Relaxed surfaces of TaTi7C8 (Fm-3m)

Miller indices refer to the conventional cell with roughly a = 8.7 Å. A slab's termination, or an adsorbate's site, needn't be the most stable one. Unless it was free, the lattice is the bulk crystal's, which may come from another functional.

A (100) slab (16 C, 2 Ta and 14 Ti atoms), relaxed in RPBE with the first 16 atoms held:
32
Lattice="6.1922 0 0 0 6.1922 0 0 0 21.4784" pbc="T T F"
C 1.552 1.552 6.151
C 4.641 1.552 6.151
C 1.552 4.641 6.151
C 4.641 4.641 6.151
Ta 0 0 6.303
Ti 3.096 0 6.291
Ti 0 3.096 6.291
Ti 3.096 3.096 6.289
C 0 0 8.4
C 3.096 0 8.389
Ti 1.548 1.548 8.389
Ti 4.644 1.548 8.389
C 0 3.096 8.389
C 3.096 3.096 8.379
Ti 1.548 4.644 8.389
Ti 4.644 4.644 8.389
Ti 0 0 10.55
Ti 3.096 0 10.553
C 1.54 1.54 10.572
C 4.652 1.54 10.572
Ti 0 3.096 10.553
Ta 3.096 3.096 10.56
C 1.54 4.652 10.572
C 4.652 4.652 10.572
Ti 1.541 1.541 12.673
Ti 4.651 1.541 12.673
Ti 1.541 4.651 12.673
Ti 4.651 4.651 12.673
C 0 0 12.803
C 3.096 0 12.791
C 0 3.096 12.791
C 3.096 3.096 12.802

A (100) slab (16 C, 2 Ta and 14 Ti atoms), relaxed in RPBE with the first 16 atoms held:
32
Lattice="6.1922 0 0 0 6.1922 0 0 0 21.4784" pbc="T T F"
C 0 0 6.164
C 3.096 0 6.176
C 0 3.096 6.176
C 3.096 3.096 6.166
Ti 1.541 1.541 6.294
Ti 4.651 1.541 6.294
Ti 1.541 4.651 6.294
Ti 4.651 4.651 6.294
Ti 0 0 8.4
Ti 3.096 0 8.4
C 1.541 1.541 8.4
C 4.652 1.541 8.4
Ti 0 3.096 8.4
Ta 3.096 3.096 8.4
C 1.541 4.652 8.4
C 4.652 4.652 8.4
C 0 0 10.592
C 3.096 0 10.587
Ti 1.552 1.552 10.558
Ti 4.64 1.552 10.558
C 0 3.096 10.587
C 3.096 3.096 10.599
Ti 1.552 4.64 10.558
Ti 4.64 4.64 10.558
Ta 0 0 12.67
Ti 3.096 0 12.678
Ti 0 3.096 12.678
Ti 3.096 3.096 12.683
C 1.552 1.552 12.819
C 4.64 1.552 12.819
C 1.552 4.64 12.819
C 4.64 4.64 12.819

A (100) slab with H added as an adsorbate (16 C, 1 H, 2 Ta and 14 Ti atoms), relaxed in RPBE with the first 16 atoms held:
33
Lattice="6.1922 0 0 0 6.1922 0 0 0 21.4784" pbc="T T F"
C 1.552 1.552 6.151
C 4.641 1.552 6.151
C 1.552 4.641 6.151
C 4.641 4.641 6.151
Ta 0 0 6.303
Ti 3.096 0 6.291
Ti 0 3.096 6.291
Ti 3.096 3.096 6.289
C 0 0 8.4
C 3.096 0 8.389
Ti 1.548 1.548 8.389
Ti 4.644 1.548 8.389
C 0 3.096 8.389
C 3.096 3.096 8.379
Ti 1.548 4.644 8.389
Ti 4.644 4.644 8.389
Ti 0 0 10.546
Ti 0 3.096 10.525
Ti 3.096 0 10.551
C 1.542 1.537 10.578
C 4.65 1.537 10.578
Ta 3.096 3.096 10.553
C 1.541 4.655 10.578
C 4.651 4.655 10.578
Ti 1.513 1.568 12.656
Ti 4.679 1.568 12.656
Ti 1.513 4.625 12.656
Ti 4.679 4.625 12.656
C 0 0.001 12.797
C 0 3.097 12.794
C 3.096 3.097 12.797
C 3.096 0.002 12.859
H 3.096 6.175 13.983

A (100) slab with H added as an adsorbate (16 C, 1 H, 2 Ta and 14 Ti atoms), relaxed in RPBE with the first 16 atoms held:
33
Lattice="6.1922 0 0 0 6.1922 0 0 0 21.4784" pbc="T T F"
C 0 0 6.164
C 3.096 0 6.176
C 0 3.096 6.176
C 3.096 3.096 6.166
Ti 1.541 1.541 6.294
Ti 4.651 1.541 6.294
Ti 1.541 4.651 6.294
Ti 4.651 4.651 6.294
Ti 0 0 8.4
Ti 3.096 0 8.4
C 1.541 1.541 8.4
C 4.652 1.541 8.4
Ti 0 3.096 8.4
Ta 3.096 3.096 8.4
C 1.541 4.652 8.4
C 4.652 4.652 8.4
Ti 4.64 1.553 10.535
C 3.091 0 10.594
Ti 1.55 1.553 10.552
C 0 3.102 10.594
C 3.093 3.099 10.602
Ti 1.557 4.635 10.554
Ti 4.64 4.643 10.552
C 0.001 6.191 10.599
Ti 3.111 0.035 12.659
Ta 6.16 0.032 12.659
Ti 3.115 3.076 12.664
Ti 6.157 3.082 12.658
C 1.543 1.56 12.816
C 4.629 1.564 12.82
C 4.633 4.651 12.816
C 1.54 4.654 12.905
H 1.776 4.393 13.975
